Relaxed structures from a DFT study of N2O adsorbed on a free sheet of graphene

They can include metastable forms and reference structures, such as a clean host or a free molecule. Learned potentials proposed many of the starting structures, and made any amorphous part.

A slab (C50N2O), relaxed in r2SCAN+rVV10 with the first atom held:
53
Lattice="12.2736 0 0 -6.1368 10.6293 0 0 0 17" pbc="T T F"
C 0 0 5.001
C 2.455 0 5.008
C 4.909 0 5.013
C 7.364 0 5.011
C 9.819 0 5.004
C 0 1.417 4.997
C 2.455 1.417 5.007
C 4.909 1.417 5.013
C 7.364 1.417 5.009
C 9.818 1.417 4.998
C -1.228 2.126 4.994
C 1.227 2.126 5.001
C 3.682 2.126 5.011
C 6.137 2.126 5.012
C 8.591 2.126 5.002
C -1.227 3.543 4.996
C 1.227 3.543 5.004
C 3.682 3.543 5.012
C 6.137 3.543 5.012
C 8.591 3.543 5.003
C -2.455 4.252 5.001
C 0 4.252 5.002
C 2.454 4.251 5.01
C 4.909 4.252 5.014
C 7.364 4.252 5.009
C -2.455 5.669 5.008
C 0 5.669 5.009
C 2.455 5.669 5.013
C 4.909 5.669 5.014
C 7.364 5.669 5.011
C -3.682 6.378 5.011
C -1.228 6.377 5.01
C 1.227 6.377 5.013
C 3.682 6.377 5.014
C 6.137 6.377 5.013
C -3.682 7.795 5.012
C -1.227 7.795 5.013
C 1.227 7.795 5.014
C 3.682 7.795 5.012
C 6.137 7.795 5.011
C -4.91 8.503 5.01
C -2.455 8.503 5.013
C 0 8.503 5.014
C 2.454 8.503 5.013
C 4.909 8.503 5.01
C -4.909 9.921 5.006
C -2.455 9.921 5.012
C 0 9.921 5.014
C 2.454 9.92 5.01
C 4.909 9.921 5.004
N -1.335 2.82 8.149
O -0.157 2.772 8.107
N 9.814 2.867 8.188

A slab (C50N2O), relaxed in r2SCAN+rVV10 with the first atom held:
53
Lattice="12.2736 0 0 -6.1368 10.6293 0 0 0 17" pbc="T T F"
C 0 0 5.001
C 2.455 0 5.011
C 4.909 0 5.014
C 7.364 0 5.01
C 9.819 0 5.001
C 0 1.417 4.998
C 2.455 1.417 5.01
C 4.91 1.417 5.014
C 7.364 1.418 5.008
C 9.819 1.417 4.996
C -1.227 2.126 4.995
C 1.227 2.126 5.006
C 3.682 2.126 5.013
C 6.137 2.126 5.012
C 8.591 2.126 5.002
C -1.227 3.544 5.001
C 1.227 3.543 5.008
C 3.682 3.543 5.014
C 6.137 3.543 5.013
C 8.592 3.543 5.005
C -2.455 4.252 5.004
C 0 4.252 5.007
C 2.455 4.252 5.013
C 4.909 4.252 5.015
C 7.364 4.252 5.011
C -2.455 5.669 5.01
C 0 5.669 5.011
C 2.455 5.669 5.014
C 4.91 5.669 5.014
C 7.364 5.669 5.013
C -3.682 6.378 5.013
C -1.228 6.378 5.012
C 1.227 6.378 5.013
C 3.682 6.378 5.014
C 6.137 6.378 5.014
C -3.682 7.795 5.013
C -1.227 7.795 5.014
C 1.227 7.795 5.014
C 3.682 7.795 5.011
C 6.137 7.795 5.011
C -4.91 8.504 5.011
C -2.455 8.504 5.014
C 0 8.504 5.014
C 2.455 8.503 5.011
C 4.91 8.504 5.009
C -4.91 9.921 5.008
C -2.455 9.921 5.014
C 0 9.921 5.014
C 2.455 9.921 5.008
C 4.91 9.921 5.002
N 10.524 1.683 8.145
O 9.902 2.684 8.101
N 11.116 0.726 8.188

A slab (C50N2O), relaxed in r2SCAN+rVV10 with the first atom held:
53
Lattice="12.2736 0 0 -6.1368 10.6293 0 0 0 17" pbc="T T F"
C 0 0 5.001
C 2.455 0 5.003
C 4.91 0 5.003
C 7.364 0 5
C 9.819 0 4.998
C 0 1.417 4.997
C 2.455 1.417 5.002
C 4.91 1.417 5.003
C 7.364 1.417 4.998
C 9.819 1.417 4.991
C -1.228 2.126 4.99
C 1.227 2.126 4.999
C 3.682 2.126 5.003
C 6.137 2.126 5
C 8.591 2.126 4.991
C -1.227 3.543 4.986
C 1.227 3.543 4.997
C 3.682 3.543 5.003
C 6.137 3.543 5
C 8.591 3.543 4.99
C -2.455 4.252 4.986
C 0 4.252 4.992
C 2.455 4.252 5.001
C 4.91 4.252 5.003
C 7.364 4.252 4.996
C -2.454 5.669 4.991
C 0 5.669 4.994
C 2.455 5.669 5.001
C 4.91 5.669 5.003
C 7.364 5.669 4.999
C -3.682 6.378 4.997
C -1.227 6.378 4.994
C 1.227 6.378 5
C 3.682 6.378 5.003
C 6.137 6.378 5.002
C -3.682 7.795 5.001
C -1.227 7.795 5
C 1.227 7.795 5.001
C 3.682 7.795 5.003
C 6.137 7.795 5.003
C -4.909 8.504 5.003
C -2.455 8.503 5.001
C 0 8.503 5.001
C 2.455 8.504 5.002
C 4.909 8.504 5.003
C -4.909 9.921 5.003
C -2.455 9.921 5.003
C 0 9.921 5.002
C 2.455 9.921 5
C 4.909 9.921 5.001
N -1.908 3.772 8.139
O -1.341 4.805 8.101
N 9.824 2.785 8.174
